Relaxed structures from a DFT study of Hf on Si's site next to P on Si's site in SiO2 (P3221)

They can include metastable forms, forms that only their symmetry keeps from distorting, and reference structures, such as a clean host or a free molecule. Many lattices were held, and may come from another functional. Learned potentials proposed many of the starting structures, and made any amorphous part.

A supercell with the defect (1 Hf, 96 O, 1 P and 46 Si atoms, charge +1), relaxed in r2SCAN:
144
Lattice="-12.2981 4.2602 0 -2.4596 -12.7805 0 7.3788 4.2602 10.8321" pbc="T T T"
Si -6.067 -10.502 0.006
Si -8.429 -6.284 0.029
Hf -13.342 -6.1 0.014
Si -11.009 -2.068 0.016
Si -1.192 -1.992 0
O -6.951 -6.018 0.607
O -2.145 -6.035 0.552
O -4.621 -1.784 0.639
O -12.018 2.534 0.607
O -7.088 2.503 0.629
O -4.606 -10.297 0.66
O -11.605 -5.802 0.745
O -9.561 -1.794 0.668
O -9.576 1.794 1.097
O -4.542 -6.745 1.214
O -12.016 -2.592 1.164
O -7.08 -2.496 1.155
O -2.168 -2.492 1.187
O -4.62 1.803 1.173
O -9.312 -6.849 1.273
O -2.205 -11.052 1.364
Si -1.193 -6.566 1.751
Si -6.018 -6.532 1.827
Si -8.529 -2.269 1.82
Si -3.643 -2.295 1.819
Si -11.032 2.009 1.773
Si -6.078 2.026 1.815
Si -3.704 -10.805 1.905
Si -10.759 -6.535 1.913
O -11.525 -7.897 2.345
O -1.742 -7.973 2.356
O -6.56 -7.92 2.441
O 0.748 -3.642 2.399
O -6.597 0.639 2.447
O -9.018 -3.662 2.474
O -4.148 -3.689 2.46
O -1.809 0.589 2.486
O -1.113 -5.446 2.92
O 1.355 -1.125 2.922
O -6.01 -5.433 3.018
O -3.625 -1.207 3.018
O -8.453 -1.139 2.978
O -6.031 3.163 2.962
O -3.663 -9.665 3.053
O -10.704 -5.553 3.188
Si -10.008 4.298 3.537
Si -7.516 -8.503 3.61
Si -2.649 -8.527 3.589
Si -5.084 -4.271 3.643
Si -0.177 -4.293 3.561
Si -7.518 0.01 3.62
Si -9.872 -4.27 3.702
Si -2.707 -0.052 3.66
O -3.51 -7.305 4.187
O -1.101 -3.148 4.229
O 1.368 1.195 4.171
O -8.407 -7.324 4.263
O -10.882 -3.159 4.281
O -6.014 -3.116 4.281
O -3.639 1.089 4.31
O -8.45 1.163 4.255
O 0.773 -4.909 4.713
O -9.081 3.69 4.705
O -1.703 -9.119 4.761
O -4.166 -4.862 4.846
O -1.736 -0.659 4.803
O -6.564 -0.605 4.776
O -4.135 3.634 4.776
O -8.886 -4.785 4.877
Si -3.572 -6.254 5.402
Si 1.318 -6.259 5.401
Si -6.081 -1.992 5.438
Si -1.141 -2.033 5.399
Si -3.647 2.245 5.438
Si -8.528 2.333 5.369
Si 1.289 2.265 5.381
Si -8.48 -6.237 5.456
O 0.316 -1.768 6.028
O -9.529 -1.714 6.046
O 2.742 2.49 6.04
O -7.059 2.672 5.953
O -7.02 -6.068 6.136
O -2.128 -5.996 6.062
O -4.619 -1.813 6.123
O -2.184 2.448 6.081
O 0.284 1.71 6.524
O -4.541 -6.873 6.555
O 0.331 -6.754 6.582
O -2.121 -2.562 6.588
O -7.081 -2.452 6.622
O 2.796 -2.422 6.564
O -4.659 1.791 6.613
O -7.072 6.05 6.576
Si -6.145 2.089 7.15
Si -5.987 -6.661 7.201
Si -1.126 -6.52 7.223
Si -3.561 -2.299 7.224
Si -8.559 -2.221 7.233
Si 1.328 -2.231 7.207
Si -1.154 1.936 7.216
Si 3.753 2.009 7.205
O -6.829 0.723 7.659
O -1.667 -7.908 7.843
O -4.042 -3.786 7.826
O 0.816 -3.629 7.837
O 3.23 -7.869 7.874
O -1.677 0.548 7.872
O 3.255 0.626 7.868
O -4.084 4.817 7.935
O -5.806 -5.495 8.378
O -1.057 -5.404 8.393
O 3.775 -5.372 8.418
O 1.363 -1.114 8.377
O -6.071 3.141 8.375
O -1.049 3.061 8.379
O 3.8 3.145 8.355
O -3.51 -1.268 8.468
P -4.948 -4.362 8.93
Si 4.607 -4.076 8.91
Si 2.273 -8.503 9.016
Si -0.106 -4.251 9.012
Si 2.285 0.042 9.026
Si -0.135 4.234 9
Si -2.574 -0.065 9.071
Si -5.099 4.225 9.062
O -5.862 -3.276 9.457
O 3.644 -2.958 9.557
O 1.333 1.207 9.614
O -1.1 5.39 9.614
O 1.344 -7.363 9.674
O -1.051 -3.116 9.666
O -3.536 1.073 9.68
O -6.008 5.404 9.674
O -4.069 -4.885 10.08
O -6.643 -0.244 10.062
O 0.83 -4.851 10.183
O -1.637 -0.65 10.247
O -4.19 3.568 10.219
O 5.667 3.643 10.175
O 0.779 3.684 10.213
O 3.182 -0.516 10.257
Si 3.728 -1.93 10.814
Si 1.295 2.279 10.824
Si -1.135 6.466 10.806
